Relaxed surfaces of FeMn2Al2Ga (Pmmm)

Miller indices refer to the conventional cell with roughly a = 2.7 Å, b = 3.7 Å, c = 8.2 Å. A slab's termination, or an adsorbate's site, needn't be the most stable one. Unless it was free, the lattice is the bulk crystal's, which may come from another functional.

A (110) slab with H added as an adsorbate (16 Al, 8 Fe, 8 Ga, 1 H and 16 Mn atoms, net moment 0.1 μB), relaxed in r2SCAN with the first 24 atoms held:
49
Lattice="8.169 0 0 0 9.1231 0 0 0 20.8401" pbc="T T F"
Ga 4.085 3.901 5.66
Ga 4.085 8.462 5.66
Mn 2.695 1.623 5.804
Mn 5.474 1.623 5.804
Al 1.307 3.915 5.795
Al 6.862 3.915 5.795
Mn 2.695 6.184 5.804
Mn 5.474 6.184 5.804
Al 1.307 8.476 5.795
Al 6.862 8.476 5.795
Fe 0 1.669 6.103
Fe 0 6.231 6.103
Ga 4.085 0.926 8.021
Ga 4.085 5.488 8.021
Al 1.346 0.95 8.088
Al 6.823 0.95 8.088
Mn 2.707 3.231 8.079
Mn 5.462 3.231 8.079
Fe 0 3.266 8.087
Al 1.346 5.511 8.088
Al 6.823 5.511 8.088
Fe 0 7.827 8.087
Mn 2.707 7.793 8.079
Mn 5.462 7.793 8.079
Al 1.34 2.643 10.223
Al 1.34 7.198 10.247
Fe 0.001 0.341 10.27
Mn 2.697 0.366 10.264
Mn 5.458 0.365 10.26
Al 6.827 2.642 10.268
Ga 4.087 2.666 10.322
Mn 2.707 4.916 10.255
Mn 5.466 4.937 10.251
Fe 8.167 4.882 10.256
Ga 4.079 7.232 10.315
Al 6.824 7.212 10.254
Fe 8.162 6.477 12.249
Fe 0.031 1.917 12.282
Mn 2.682 1.974 12.491
Al 1.312 4.288 12.516
Al 6.839 4.268 12.533
Mn 2.698 6.539 12.523
Mn 5.466 6.545 12.53
Al 1.306 8.779 12.534
Al 6.86 8.805 12.55
Mn 5.478 1.979 12.553
Ga 4.084 4.263 12.661
Ga 4.076 8.83 12.673
H 1.196 2.556 13.381

A (110) slab with H added as an adsorbate (16 Al, 8 Fe, 8 Ga, 1 H and 16 Mn atoms, net moment 0.1 μB), relaxed in r2SCAN with the first 24 atoms held:
49
Lattice="8.169 0 0 0 9.1231 0 0 0 20.8401" pbc="T T F"
Ga 4.085 3.901 5.66
Ga 4.085 8.462 5.66
Mn 2.695 1.623 5.804
Mn 5.474 1.623 5.804
Al 1.307 3.915 5.795
Al 6.862 3.915 5.795
Mn 2.695 6.184 5.804
Mn 5.474 6.184 5.804
Al 1.307 8.476 5.795
Al 6.862 8.476 5.795
Fe 0 1.669 6.103
Fe 0 6.231 6.103
Ga 4.085 0.926 8.021
Ga 4.085 5.488 8.021
Al 1.346 0.95 8.088
Al 6.823 0.95 8.088
Mn 2.707 3.231 8.079
Mn 5.462 3.231 8.079
Fe 0 3.266 8.087
Al 1.346 5.511 8.088
Al 6.823 5.511 8.088
Fe 0 7.827 8.087
Mn 2.707 7.793 8.079
Mn 5.462 7.793 8.079
Al 1.344 2.645 10.245
Al 6.825 2.645 10.245
Fe 0 0.324 10.255
Mn 2.7 0.358 10.258
Mn 5.469 0.358 10.258
Ga 4.085 2.639 10.263
Fe 0 4.891 10.256
Mn 2.715 4.917 10.284
Mn 5.454 4.917 10.284
Al 1.349 7.199 10.261
Ga 4.085 7.229 10.312
Al 6.82 7.199 10.261
Fe 0 1.922 12.235
Fe 0 6.497 12.249
Mn 2.683 1.973 12.51
Mn 5.486 1.973 12.51
Al 1.306 4.249 12.54
Al 6.863 4.249 12.54
Mn 2.709 6.551 12.545
Mn 5.46 6.551 12.545
Ga 4.085 4.207 12.585
Al 1.311 8.804 12.55
Al 6.858 8.804 12.55
Ga 4.085 8.863 12.645
H 4.085 5.981 13.539

A (110) slab (16 Al, 8 Fe, 8 Ga and 16 Mn atoms), relaxed in r2SCAN with the first 24 atoms held:
48
Lattice="8.169 0 0 0 9.1231 0 0 0 20.8401" pbc="T T F"
Ga 4.085 3.901 5.66
Ga 4.085 8.462 5.66
Mn 2.695 1.623 5.804
Mn 5.474 1.623 5.804
Al 1.307 3.915 5.795
Al 6.862 3.915 5.795
Mn 2.695 6.184 5.804
Mn 5.474 6.184 5.804
Al 1.307 8.476 5.795
Al 6.862 8.476 5.795
Fe 0 1.669 6.103
Fe 0 6.231 6.103
Ga 4.085 0.926 8.021
Ga 4.085 5.488 8.021
Al 1.346 0.95 8.088
Al 6.823 0.95 8.088
Mn 2.707 3.231 8.079
Mn 5.462 3.231 8.079
Fe 0 3.266 8.087
Al 1.346 5.511 8.088
Al 6.823 5.511 8.088
Fe 0 7.827 8.087
Mn 2.707 7.793 8.079
Mn 5.462 7.793 8.079
Fe 0.001 0.332 10.256
Mn 2.706 0.367 10.259
Mn 5.464 0.367 10.26
Al 1.346 2.648 10.251
Al 6.824 2.648 10.251
Ga 4.085 2.673 10.318
Fe 0 4.893 10.254
Mn 2.705 4.929 10.259
Mn 5.464 4.929 10.26
Al 1.346 7.209 10.251
Ga 4.085 7.233 10.319
Al 6.823 7.209 10.251
Fe 0.003 1.928 12.238
Fe 0.001 6.489 12.237
Mn 2.697 1.976 12.535
Mn 5.478 1.976 12.536
Al 1.308 4.245 12.546
Al 6.865 4.245 12.546
Mn 2.695 6.536 12.536
Mn 5.475 6.536 12.537
Al 1.308 8.806 12.548
Al 6.864 8.806 12.548
Ga 4.086 4.259 12.678
Ga 4.086 8.819 12.677
